Relaxed surfaces of Mo5AsSi2 (I4/mcm)

Miller indices refer to the conventional cell with roughly a = 9.7 Å, c = 5.0 Å. A slab's termination, or an adsorbate's site, needn't be the most stable one. Unless it was free, the lattice is the bulk crystal's, which may come from another functional.

A (110) slab (4 As, 20 Mo and 8 Si atoms), relaxed in r2SCAN:
32
Lattice="4.9675 0 0 2.4837 6.8484 0 0 0 28.2769" pbc="T T F"
As 1.242 0 7.396
Si 4.967 3.424 8.341
Mo 2.463 2.061 8.485
Mo 2.504 4.787 8.485
Mo 4.871 1.027 9.33
Mo 5.064 5.821 9.33
Si 2.496 1.125 10.739
Mo 3.737 3.449 10.722
Mo 6.198 3.4 10.722
Si 2.471 5.724 10.739
Mo 4.953 1.035 12.016
Mo 4.982 5.813 12.016
Si 4.967 3.424 13.005
Mo 2.492 2.091 13.109
Mo 2.475 4.758 13.109
As 1.242 0 14.111
As 3.726 0 14.166
Mo 4.976 2.091 15.168
Mo 4.959 4.758 15.168
Si 2.484 3.424 15.272
Mo 2.469 1.035 16.261
Mo 2.499 5.813 16.261
Si 4.98 1.125 17.538
Si 4.955 5.724 17.538
Mo 1.253 3.449 17.555
Mo 3.714 3.4 17.555
Mo 2.387 1.027 18.947
Mo 2.58 5.821 18.947
Mo 4.947 2.061 19.792
Mo 4.988 4.787 19.792
Si 2.484 3.424 19.936
As 3.726 0 20.88

A (110) slab (4 As, 20 Mo and 8 Si atoms), relaxed in r2SCAN with the first 12 atoms held:
32
Lattice="4.9675 0 0 2.4837 6.8484 0 0 0 27.2494" pbc="T T F"
Mo 4.967 1.027 12.038
Mo 4.967 5.821 12.038
Si 4.967 3.424 12.992
Mo 2.484 2.1 13.111
Mo 2.484 4.748 13.111
As 1.242 0 14.138
As 3.726 0 14.138
Mo 4.967 2.1 15.166
Mo 4.967 4.748 15.166
Si 2.484 3.424 15.285
Mo 2.484 1.027 16.239
Mo 2.484 5.821 16.239
As 1.242 0 7.219
As 3.726 0 7.219
Mo 2.484 2.135 8.448
Si 4.967 3.424 8.375
Mo 2.484 4.713 8.448
Mo 4.967 1.053 9.342
Mo 4.967 5.796 9.342
Si 2.484 1.128 10.723
Mo 3.735 3.424 10.738
Mo 6.2 3.424 10.738
Si 2.484 5.721 10.723
Si 4.967 1.133 17.544
Mo 1.256 3.424 17.536
Mo 3.711 3.424 17.536
Si 4.967 5.715 17.544
Mo 2.484 1.026 18.851
Mo 2.484 5.822 18.851
Mo 4.967 2.201 19.751
Mo 4.967 4.648 19.751
Si 2.484 3.424 19.968

A (001) slab (10 As, 50 Mo and 20 Si atoms), relaxed in r2SCAN with the first 32 atoms held:
80
Lattice="9.6852 0 0 0 9.6852 0 0 0 25.7569" pbc="T T F"
Mo 7.473 0.759 11.016
Si 3.232 1.61 11.016
Mo 0.759 2.212 11.016
Mo 5.601 2.631 11.016
Si 8.075 3.232 11.016
Mo 2.631 4.084 11.016
Mo 7.054 5.601 11.016
Si 1.61 6.453 11.016
Mo 4.084 7.054 11.016
Mo 8.926 7.473 11.016
Si 6.453 8.075 11.016
Mo 2.212 8.926 11.016
As 0 0 12.257
Mo 4.843 0 12.257
Mo 0 4.843 12.257
As 4.843 4.843 12.257
Mo 2.212 0.759 13.499
Si 6.453 1.61 13.499
Mo 8.926 2.212 13.499
Mo 4.084 2.631 13.499
Si 1.61 3.232 13.499
Mo 7.054 4.084 13.499
Mo 2.631 5.601 13.499
Si 8.075 6.453 13.499
Mo 5.601 7.054 13.499
Mo 0.759 7.473 13.499
Si 3.232 8.075 13.499
Mo 7.473 8.926 13.499
As 0 0 14.741
Mo 4.843 0 14.741
Mo 0 4.843 14.741
As 4.843 4.843 14.741
As -0.001 0.002 7.048
As 4.842 4.841 7.048
Mo 4.841 0.001 7.449
Mo 9.684 4.842 7.449
Si 6.505 1.662 8.45
Si 1.662 3.181 8.45
Si 8.023 6.504 8.449
Si 3.18 8.023 8.449
Mo 2.241 0.705 8.662
Mo 8.981 2.242 8.661
Mo 4.138 2.6 8.661
Mo 7.084 4.138 8.662
Mo 2.601 5.547 8.662
Mo 5.546 7.084 8.662
Mo 0.704 7.444 8.662
Mo 7.443 8.981 8.662
As 0 0 9.6
As 4.842 4.842 9.6
Mo 4.842 0 9.765
Mo 0 4.843 9.765
Mo 7.521 0.742 15.904
Si 3.258 1.585 15.95
Mo 0.742 2.164 15.904
Mo 5.584 2.678 15.904
Si 8.1 3.258 15.95
Mo 2.678 4.101 15.904
Mo 7.007 5.584 15.904
Mo 4.1 7.007 15.904
Mo 8.943 7.521 15.904
Mo 2.164 8.943 15.904
Si 1.585 6.427 15.95
Si 6.427 8.1 15.95
Mo 4.842 0 17.429
Mo 0 4.843 17.429
Mo 2.028 0.644 18.082
Mo 9.04 2.03 18.082
Mo 4.198 2.813 18.082
Mo 6.871 4.198 18.082
Mo 2.812 5.487 18.082
Mo 5.486 6.872 18.082
Mo 0.644 7.656 18.082
Mo 7.655 9.041 18.082
Si 6.505 1.663 18.213
Si 1.663 3.179 18.213
Si 8.021 6.506 18.213
Si 3.179 8.022 18.213
As -0.001 0 19.512
As 4.842 4.843 19.512
